Relaxed surfaces of MnNb2B4 (Immm)

Miller indices refer to the conventional cell with roughly a = 3.1 Å, b = 3.2 Å, c = 14.1 Å. A slab's termination, or an adsorbate's site, needn't be the most stable one. Unless it was free, the lattice is the bulk crystal's, which may come from another functional.

A (015) slab (40 B, 10 Mn and 20 Nb atoms), relaxed in r2SCAN:
70
Lattice="6.166 0 0 1.5476 10.78 0 0 0 24.0841" pbc="T T F"
B 1.538 6.729 7.466
B 4.621 6.729 7.466
B 3.084 2.735 7.631
B 6.167 2.735 7.631
Nb 1.539 9.086 7.66
Nb 4.622 9.086 7.66
B 3.081 7.335 7.771
B 6.164 7.335 7.771
Nb 1.54 1.005 7.972
Nb 4.623 1.005 7.972
B 1.543 3.337 7.974
B 4.626 3.337 7.974
Mn 3.086 5.048 7.98
Mn 6.169 5.048 7.98
B 3.081 0.105 9.51
B 6.164 0.105 9.51
B 1.545 4.363 9.495
B 4.628 4.363 9.495
Nb 1.546 6.682 9.761
Nb 4.629 6.682 9.761
Mn 3.075 2.501 9.992
Mn 6.158 2.501 9.992
Nb 3.086 9.173 10.1
Nb 6.169 9.173 10.1
B 1.54 0.735 10.262
B 4.623 0.735 10.262
B 3.087 4.961 10.257
B 6.17 4.961 10.257
B 1.542 1.79 11.636
B 4.625 1.79 11.636
B 1.546 8.378 11.723
B 4.629 8.378 11.723
Nb 1.543 4.132 11.842
Nb 4.626 4.132 11.842
Mn 0 0 12.042
Mn 3.083 0 12.042
Nb 3.087 6.648 12.242
Nb 6.17 6.648 12.242
B 3.085 2.402 12.361
B 6.168 2.402 12.361
B 3.088 8.99 12.448
B 6.171 8.99 12.448
B 1.543 5.819 13.828
B 4.626 5.819 13.828
B 3.091 10.045 13.823
B 6.174 10.045 13.823
Nb 1.544 1.607 13.984
Nb 4.627 1.607 13.984
Mn 1.556 8.279 14.092
Mn 4.639 8.279 14.092
Nb 3.085 4.098 14.323
Nb 6.168 4.098 14.323
B 3.086 6.417 14.589
B 6.169 6.417 14.589
B 1.549 10.675 14.575
B 4.632 10.675 14.575
Mn 1.545 5.732 16.105
Mn 4.628 5.732 16.105
B 3.088 7.443 16.11
B 6.171 7.443 16.11
Nb 3.091 9.775 16.113
Nb 6.174 9.775 16.113
B 1.55 3.445 16.313
B 4.633 3.445 16.313
Nb 3.092 1.694 16.424
Nb 6.175 1.694 16.424
B 1.547 8.045 16.454
B 4.63 8.045 16.454
B 3.092 4.051 16.618
B 6.175 4.051 16.618

A (112) slab (40 B, 10 Mn and 20 Nb atoms), relaxed in r2SCAN:
70
Lattice="8.4867 0 0 -3.8446 7.7554 0 0 0 24.3714" pbc="T T F"
B 7.234 2.113 7.482
B 1.068 5.991 7.482
Nb 5.59 0.468 7.623
Nb -0.576 4.345 7.623
B 1.868 1.49 7.838
B 4.189 5.367 7.838
B 0.44 2.344 8.026
B 2.761 6.222 8.026
Mn 0.003 0.023 8.058
Mn 2.324 3.901 8.058
B 3.507 1.769 8.249
Nb 5.247 3.367 8.225
B -2.659 5.647 8.249
Nb -0.919 7.245 8.225
B 0.509 3.538 9.522
B 2.83 7.415 9.522
B 3.538 2.947 9.749
B -2.627 6.825 9.749
Nb 7.263 1.951 9.775
Nb 1.097 5.829 9.775
Mn 1.686 1.431 10.143
Mn 4.007 5.309 10.143
Nb 4.575 0.939 10.311
B 2.14 3.795 10.33
Nb -1.59 4.817 10.311
B 4.461 7.673 10.33
B 5.158 3.221 10.539
B -1.008 7.099 10.539
B -0.125 1.106 11.695
B 2.196 4.984 11.695
B 2.894 0.528 11.917
Nb 0.459 3.405 11.903
B 5.215 4.406 11.917
Nb 2.78 7.282 11.903
Mn 3.355 2.894 12.186
Mn -2.81 6.772 12.186
B 1.496 1.382 12.455
Nb 6.252 2.383 12.469
B 3.817 5.259 12.455
Nb 0.086 6.261 12.469
B 4.515 0.804 12.677
B -1.651 4.681 12.677
B 1.553 2.566 13.832
B 3.874 6.444 13.832
B 4.571 1.993 14.041
B -1.595 5.87 14.041
Nb -0.185 0.971 14.06
Nb 2.136 4.849 14.06
Mn 2.704 0.479 14.229
Mn 5.025 4.357 14.229
B 3.173 2.84 14.622
Nb -0.552 3.836 14.597
B -2.993 6.718 14.622
Nb 1.769 7.714 14.597
B 6.202 2.25 14.85
B 0.036 6.128 14.85
B 0.883 0.141 16.122
Nb 1.464 2.421 16.146
B 3.204 4.018 16.122
Nb 3.785 6.298 16.146
Mn 4.387 1.887 16.313
B 6.271 3.443 16.345
Mn -1.779 5.764 16.313
B 0.105 7.321 16.345
B 2.522 0.42 16.533
B 4.843 4.298 16.533
Nb 7.287 1.442 16.748
Nb 1.121 5.32 16.748
B -0.523 3.675 16.89
B 1.798 7.553 16.89

A (017) slab (56 B, 14 Mn and 28 Nb atoms), relaxed in r2SCAN:
98
Lattice="6.166 0 0 1.5476 13.4804 0 0 0 26.3845" pbc="T T F"
B 3.086 9.091 7.598
B 6.169 9.091 7.598
Nb 1.544 7.398 7.693
Nb 4.627 7.398 7.693
B 1.539 12.983 8.004
B 4.622 12.983 8.004
B 1.544 9.631 8.056
B 4.627 9.631 8.056
B 1.533 0.067 8.287
B 4.616 0.067 8.287
Mn 3.083 11.29 8.312
Mn 6.166 11.29 8.312
Nb 3.075 1.782 8.616
Nb 6.158 1.782 8.616
B 3.082 6.199 9.049
B 6.165 6.199 9.049
Nb 1.54 4.391 9.272
Nb 4.623 4.391 9.272
B 1.544 10.409 9.697
B 4.627 10.409 9.697
B 1.54 6.687 9.853
B 4.623 6.687 9.853
Mn 3.081 8.472 9.879
Mn 6.164 8.472 9.879
Nb 1.546 12.65 10.302
Nb 4.629 12.65 10.302
B 3.087 10.876 10.543
B 6.17 10.876 10.543
B 3.081 3.332 10.687
B 6.164 3.332 10.687
Nb 1.539 1.566 11.064
Nb 4.622 1.566 11.064
Mn 3.076 5.682 11.446
Mn 6.159 5.682 11.446
B 1.542 7.526 11.379
B 4.625 7.526 11.379
B 1.539 3.848 11.507
B 4.622 3.848 11.507
Nb 1.545 9.801 11.964
Nb 4.628 9.801 11.964
B 3.086 8.019 12.208
B 6.169 8.019 12.208
B 3.082 0.516 12.538
B 6.165 0.516 12.538
Nb 3.088 12.214 12.757
Nb 6.171 12.214 12.757
B 1.542 4.66 13.034
B 4.625 4.66 13.034
Mn 3.083 2.835 13.192
Mn 6.166 2.835 13.192
B 1.541 1.01 13.351
B 4.624 1.01 13.351
Nb 1.542 6.936 13.627
Nb 4.625 6.936 13.627
B 3.084 5.154 13.847
B 6.167 5.154 13.847
B 1.545 11.131 14.177
B 4.628 11.131 14.177
Nb 3.086 9.35 14.42
Nb 6.169 9.35 14.42
B 1.544 1.822 14.878
B 4.627 1.822 14.878
Mn 1.554 13.468 14.939
Mn 4.637 13.468 14.939
B 3.089 11.624 15.006
B 6.172 11.624 15.006
Nb 1.544 4.104 15.32
Nb 4.627 4.104 15.32
B 3.085 2.337 15.698
B 6.168 2.337 15.698
B 1.544 8.274 15.842
B 4.627 8.274 15.842
Nb 3.085 6.5 16.082
Nb 6.167 6.5 16.082
Mn 1.549 10.678 16.506
Mn 4.632 10.678 16.506
B 3.09 12.463 16.532
B 6.173 12.463 16.532
B 3.086 8.741 16.688
B 6.169 8.741 16.688
Nb 1.543 1.279 17.112
Nb 4.626 1.279 17.112
B 1.548 12.951 17.336
B 4.631 12.951 17.336
Nb 3.091 3.888 17.769
Nb 6.174 3.888 17.769
B 1.55 5.603 18.097
B 4.633 5.603 18.097
Mn 1.548 7.86 18.072
Mn 4.631 7.86 18.072
B 3.086 9.519 18.329
B 6.169 9.519 18.329
B 3.091 6.167 18.38
B 6.174 6.167 18.38
Nb 3.086 11.752 18.691
Nb 6.169 11.752 18.691
B 1.545 10.059 18.787
B 4.628 10.059 18.787

A (114) slab (48 B, 12 Mn and 24 Nb atoms), relaxed in r2SCAN:
84
Lattice="8.4867 0 0 2.0689 8.7985 0 0 0 25.1661" pbc="T T F"
Nb 7.328 1.362 7.505
Nb 8.363 5.761 7.505
B 1.462 4.19 7.58
B 2.497 8.59 7.58
B 8.471 3.442 7.882
B 9.506 7.841 7.882
B 3.504 0.18 8.032
B 4.539 4.579 8.032
Mn 1.675 1.771 8.059
Mn 2.71 6.17 8.06
B 2.965 3.825 8.201
B 3.999 8.225 8.201
Nb 4.595 2.213 8.299
Nb 5.63 6.612 8.299
Nb 6.622 4.031 9.214
Nb 7.656 8.43 9.214
B 8.316 2.363 9.301
B 9.351 6.762 9.302
B 6.679 1.686 9.653
B 7.713 6.085 9.653
B 2.86 2.748 9.796
B 3.895 7.147 9.796
Mn 8.456 0.002 9.851
Mn 9.491 4.401 9.851
Nb 2.891 0.406 10.232
Nb 3.926 4.805 10.232
B 1.219 2.042 10.27
B 2.254 6.441 10.27
B 6.617 0.596 11.143
B 7.652 4.995 11.143
Nb 4.946 2.232 11.175
Nb 5.981 6.632 11.175
B 6.049 4.297 11.558
B 7.083 8.696 11.558
B 1.149 0.973 11.719
Mn 7.831 2.629 11.653
B 2.183 5.373 11.719
Mn 8.865 7.028 11.653
B 8.006 0.27 12.121
Nb 2.237 3.033 12.089
B 9.04 4.669 12.121
Nb 3.271 7.432 12.089
B 6.003 3.231 13.045
B 7.038 7.63 13.045
Nb 3.286 0.468 13.077
Nb 4.32 4.867 13.077
B 4.373 2.527 13.447
B 5.408 6.926 13.447
Mn 6.178 0.872 13.513
Mn 7.213 5.271 13.513
B 8.995 3.603 13.608
B 10.029 8.002 13.608
Nb 0.576 1.268 13.991
B 7.392 2.904 14.023
Nb 1.611 5.667 13.991
B 8.426 7.304 14.023
B 4.303 1.459 14.896
Nb 2.631 3.095 14.934
B 5.338 5.858 14.896
Nb 3.666 7.494 14.934
Mn 5.553 3.498 15.315
Mn 6.587 7.898 15.315
B 2.662 0.753 15.37
B 3.697 5.152 15.37
B 7.33 1.815 15.513
B 8.365 6.214 15.513
B 5.693 1.137 15.864
B 6.728 5.536 15.865
Nb 8.422 3.869 15.952
Nb 9.456 8.268 15.952
Nb 0.927 1.288 16.867
Nb 1.962 5.687 16.867
B 3.592 4.074 16.966
B 4.627 8.473 16.965
Mn 3.847 1.73 17.107
B 2.018 3.321 17.134
Mn 4.881 6.129 17.107
B 3.052 7.72 17.134
B 5.537 0.059 17.284
B 6.572 4.458 17.285
B 5.095 3.709 17.587
B 6.129 8.108 17.587
Nb 6.681 2.138 17.661
Nb 7.715 6.538 17.661

A (110) slab (40 B, 10 Mn and 20 Nb atoms), relaxed in r2SCAN with the first 28 atoms held:
70
Lattice="7.2862 0 0 -2.8082 8.5912 0 0 0 24.9284" pbc="T T F"
B 0.766 0.412 10.776
Mn -0.749 2.297 10.773
B 5.021 4.182 10.771
B -0.638 4.708 10.776
Mn -2.153 6.593 10.773
B 3.617 8.477 10.771
Nb 4.466 0.517 11.899
Nb 1.976 2.078 11.902
B 4.435 2.884 11.898
B 0.603 4.007 11.902
Nb 3.062 4.813 11.899
Nb 0.572 6.374 11.902
B 3.031 7.18 11.898
B -0.801 8.302 11.902
Mn -0.094 0.298 13.028
B 5.676 2.183 13.025
B 0.017 2.709 13.03
Mn -1.499 4.594 13.028
B 4.272 6.479 13.025
B -1.387 7.005 13.03
Nb 2.631 0.079 14.157
B 5.09 0.885 14.153
B 1.258 2.008 14.157
Nb 3.717 2.814 14.153
Nb 1.227 4.375 14.157
B 3.686 5.181 14.153
B -0.146 6.304 14.157
Nb 2.313 7.11 14.153
Nb 4.538 0.199 7.423
Nb 2.103 1.785 7.427
B 4.394 2.561 7.432
B 0.83 3.769 7.44
Nb 3.134 4.494 7.423
Nb 0.699 6.081 7.427
B 2.99 6.856 7.432
B -0.574 8.064 7.44
B 5.755 1.887 8.389
B 0.125 2.42 8.388
B 4.351 6.182 8.389
B -1.279 6.715 8.388
Mn -1.383 4.237 8.551
Mn -2.787 8.532 8.551
B 5.191 0.602 9.618
B 1.34 1.716 9.622
B 3.787 4.898 9.618
B -0.064 6.011 9.622
Nb 3.797 2.512 9.665
Nb 1.337 4.085 9.669
Nb 2.393 6.808 9.665
Nb -0.067 8.381 9.669
B 6.323 0.154 15.248
B 0.695 0.688 15.25
Mn -0.842 2.59 15.151
B 4.919 4.45 15.248
B -0.709 4.984 15.25
Mn -2.246 6.885 15.151
Nb 4.377 0.825 16.357
Nb 1.866 2.381 16.358
Nb 2.973 5.121 16.357
Nb 0.462 6.677 16.358
B 1.979 0.062 16.548
B 4.256 3.188 16.539
B 0.575 4.357 16.548
B 2.852 7.483 16.539
Mn -0.19 0.606 17.289
B 5.626 2.479 17.305
B -0.118 2.975 17.306
Mn -1.594 4.902 17.289
B 4.222 6.775 17.305
B -1.522 7.271 17.306

A (110) slab (80 B, 20 Mn and 40 Nb atoms), relaxed in r2SCAN:
140
Lattice="9.0385 0 0 -4.511 13.8513 0 0 0 26.0551" pbc="T T F"
B 3.365 1.957 7.502
B 7.884 1.957 7.502
Nb 1.068 2.562 7.488
Nb 5.588 2.562 7.488
Nb -1.184 4.36 7.485
Nb 3.336 4.36 7.485
B 1.106 4.961 7.507
B 5.625 4.961 7.507
B 2.284 0.871 8.433
B 6.803 0.871 8.433
B 0.03 6.053 8.43
B 4.549 6.053 8.43
Mn 4.48 0.108 8.699
Mn 8.999 0.108 8.699
Mn 2.238 6.822 8.697
Mn 6.758 6.822 8.697
B 0.014 7.694 8.711
B 4.533 7.694 8.711
B -2.247 13.081 8.71
B 2.272 13.081 8.71
B -1.068 8.785 9.461
B 3.451 8.785 9.461
B -3.329 11.995 9.464
B 1.19 11.995 9.464
Nb 1.203 9.416 9.62
Nb 5.723 9.416 9.62
Nb -1.056 11.358 9.615
Nb 3.463 11.358 9.615
B 1.232 1.829 9.696
B 5.751 1.829 9.696
Nb 3.472 2.548 9.739
Nb 7.992 2.548 9.739
Nb 1.216 4.373 9.737
Nb 5.735 4.373 9.737
B -1.031 5.09 9.694
B 3.489 5.09 9.694
B -2.086 7.786 10.727
B 2.433 7.786 10.727
B 0.165 12.99 10.726
B 4.684 12.99 10.726
B 0.176 0.868 10.84
B 4.696 0.868 10.84
B 2.436 6.054 10.837
B 6.955 6.054 10.837
Mn 2.416 0.037 10.881
Mn 6.935 0.037 10.881
Mn 0.169 6.893 10.881
Mn 4.689 6.893 10.881
B 1.365 8.738 11.837
B 5.884 8.738 11.837
Nb -0.89 9.444 11.823
Nb 3.63 9.444 11.823
Nb -3.151 11.33 11.821
Nb 1.369 11.33 11.821
B -0.899 12.033 11.835
B 3.62 12.033 11.835
B 3.642 1.817 11.975
B 8.161 1.817 11.975
Nb 1.368 2.527 11.98
Nb 5.887 2.527 11.98
Nb -0.895 4.393 11.976
Nb 3.625 4.393 11.976
B 1.38 5.104 11.974
B 5.899 5.104 11.974
Mn -1.943 6.923 13.028
Mn 2.577 6.923 13.028
B 0.317 7.784 12.99
B 4.836 7.784 12.99
B -1.946 12.987 12.991
B 2.574 12.987 12.991
Mn -4.198 13.848 13.028
Mn 0.321 13.848 13.028
B 2.58 0.858 13.064
B 7.099 0.858 13.064
B 0.317 6.062 13.066
B 4.837 6.062 13.066
B -0.746 8.741 14.081
B 3.773 8.741 14.081
Nb -2.991 9.452 14.08
Nb 1.529 9.452 14.08
Nb -0.734 11.318 14.075
Nb 3.786 11.318 14.075
B -3.008 12.029 14.08
B 1.511 12.029 14.08
B 1.533 1.813 14.22
B 6.053 1.813 14.22
Nb -0.735 2.516 14.234
Nb 3.785 2.516 14.234
Nb 1.524 4.402 14.232
Nb 6.043 4.402 14.232
B -0.731 5.108 14.218
B 3.788 5.108 14.218
Mn 0.465 6.952 15.174
Mn 4.984 6.952 15.174
B -1.802 7.791 15.218
B 2.717 7.791 15.218
B -4.061 12.978 15.215
B 0.458 12.978 15.215
Mn -1.782 13.808 15.174
Mn 2.738 13.808 15.174
B 0.469 0.856 15.329
B 4.988 0.856 15.329
B -1.799 6.06 15.328
B 2.72 6.06 15.328
Nb -0.582 9.473 16.318
Nb 3.938 9.473 16.318
Nb -2.838 11.297 16.316
Nb 1.681 11.297 16.316
Nb 1.69 2.488 16.44
Nb 6.209 2.488 16.44
Nb -0.569 4.43 16.435
Nb 3.95 4.43 16.435
B 1.665 8.755 16.361
B 6.184 8.755 16.361
B -0.598 12.016 16.359
B 3.921 12.016 16.359
B -0.556 1.85 16.591
B 3.963 1.85 16.591
B 1.702 5.06 16.594
B 6.222 5.06 16.594
B 2.881 0.765 17.345
B 7.401 0.765 17.345
B 0.62 6.151 17.344
B 5.14 6.151 17.344
Mn -1.604 7.024 17.358
Mn 2.915 7.024 17.358
Mn -3.846 13.737 17.356
Mn 0.673 13.737 17.356
B 0.604 7.793 17.625
B 5.124 7.793 17.625
B -1.65 12.975 17.622
B 2.87 12.975 17.622
B -0.472 8.884 18.548
B 4.047 8.884 18.548
Nb -2.701 9.485 18.57
Nb 1.818 9.485 18.57
Nb -0.434 11.284 18.567
Nb 4.085 11.284 18.567
B -2.731 11.888 18.553
B 1.788 11.888 18.553
